Relaxed structures from a DFT study of the aqueous equilibrium [Au(H2O)4]³⁺ + CH2N5⁻ ⇌ [Au(CH3N5)(OH)(H2O)2]²⁺ + H2O; ligand, in any protonation state: 5-aminotetrazolate

They can include metastable forms and fragments. Learned potentials proposed many of the starting structures.

A dissolved species (1 Au, 1 C, 8 H, 5 N and 3 O atoms, charge +2, singlet), relaxed in B3LYP-D4 in a continuum of water:
18
pbc="F F F"
Au 0.718 0.822 0.591
N -2.395 -0.694 -0.182
C -1.285 -1.074 -0.778
N -0.03 -0.595 -0.595
N 0.817 -1.264 -1.419
N 0.167 -2.117 -2.09
N -1.127 -2.029 -1.721
H -2.326 0.041 0.528
H -3.282 -1.135 -0.413
O -1.018 1.145 1.422
O 1.53 2.291 1.755
O 2.578 0.545 -0.277
H -1.84 -2.632 -2.139
H -0.952 0.79 2.329
H 2.175 1.943 2.404
H 0.845 2.765 2.269
H 2.906 1.352 -0.72
H 2.519 -0.156 -0.966

A dissolved species (1 Au, 1 C, 8 H, 5 N and 3 O atoms, charge +2, singlet), relaxed in B3LYP-D4 in a continuum of water:
18
pbc="F F F"
Au 0.724 0.888 0.478
N -2.41 -0.698 -0.044
C -1.339 -1.065 -0.714
N -0.081 -0.566 -0.625
N 0.714 -1.229 -1.506
N 0.03 -2.098 -2.12
N -1.235 -2.026 -1.658
H -2.307 0.057 0.641
H -3.304 -1.154 -0.209
O -0.959 1.212 1.411
O 1.579 2.407 1.544
O 2.495 0.674 -0.579
H -1.967 -2.643 -2.018
H -0.842 0.842 2.307
H 2.274 2.095 2.16
H 0.915 2.877 2.089
H 2.439 -0.121 -1.158
H 3.272 0.549 0.001

A dissolved species (1 Au, 1 C, 8 H, 5 N and 3 O atoms, charge +2, singlet), relaxed in B3LYP-D4 in a continuum of water:
18
pbc="F F F"
Au -0.576 1.064 0.269
N 0.647 -2.153 1.117
C 0.649 -1.729 -0.129
N 0.23 -0.533 -0.61
N 0.399 -0.52 -1.957
N 0.893 -1.623 -2.331
N 1.062 -2.389 -1.234
H 0.333 -1.502 1.842
H 0.989 -3.083 1.346
O -0.208 0.361 2.051
O -1.102 1.791 -1.6
O -1.443 2.698 1.136
H 1.453 -3.332 -1.3
H 0.608 0.807 2.348
H -0.627 1.291 -2.302
H -0.88 2.736 -1.721
H -1.487 2.594 2.109
H -0.939 3.521 0.968

A dissolved species with 12 outer waters (1 Au, 1 C, 32 H, 5 N and 15 O atoms, charge +2, singlet), relaxed in B3LYP-D4 in a continuum of water:
54
pbc="F F F"
Au -0.802 0.099 0.55
N 1.554 -2.464 0.606
C 0.414 -2.633 -0.049
N -0.624 -1.77 -0.16
N -1.578 -2.338 -0.94
N -1.178 -3.486 -1.31
N 0.045 -3.701 -0.782
H 1.582 -1.7 1.283
H 2.222 -3.246 0.677
O 0.216 -0.442 2.148
O -1.887 0.612 -1.091
O -0.955 1.982 1.198
H 0.588 -4.601 -0.938
H 0.71 0.347 2.434
H -1.249 0.702 -1.886
H -2.36 1.503 -0.961
H -1.207 2.079 2.175
H -0.124 2.547 0.892
O -0.917 4.396 -1.498
H -1.743 3.942 -1.199
H -1.1 5.346 -1.441
O -0.163 0.822 -2.982
H -0.213 1.717 -3.426
H -0.201 0.157 -3.686
O 1.971 1.147 -1.215
H 2.065 0.358 -0.658
H 1.257 0.924 -1.854
O 3.346 -4.719 0.702
H 4.261 -4.546 0.366
H 3.462 -5.153 1.562
O -1.729 -0.473 4.112
H -0.992 -0.587 3.466
H -1.365 -0.74 4.97
O -3.104 2.884 -0.753
H -3.882 3 -1.32
H -3.431 2.964 0.186
O -1.972 2.148 3.559
H -1.586 2.717 4.241
H -1.924 1.214 3.903
O 0.941 3.263 0.197
H 0.39 3.76 -0.455
H 1.373 2.537 -0.322
O 1.563 -5.911 -0.982
H 2.301 -5.582 -0.409
H 1.959 -6.071 -1.852
O -0.257 3.313 -3.924
H -0.963 3.489 -4.564
H -0.528 3.786 -3.098
O -3.963 3.119 1.804
H -3.347 2.752 2.475
H -4.813 2.686 1.974
O 5.867 -4.23 -0.24
H 6.04 -3.285 -0.378
H 6.03 -4.635 -1.107
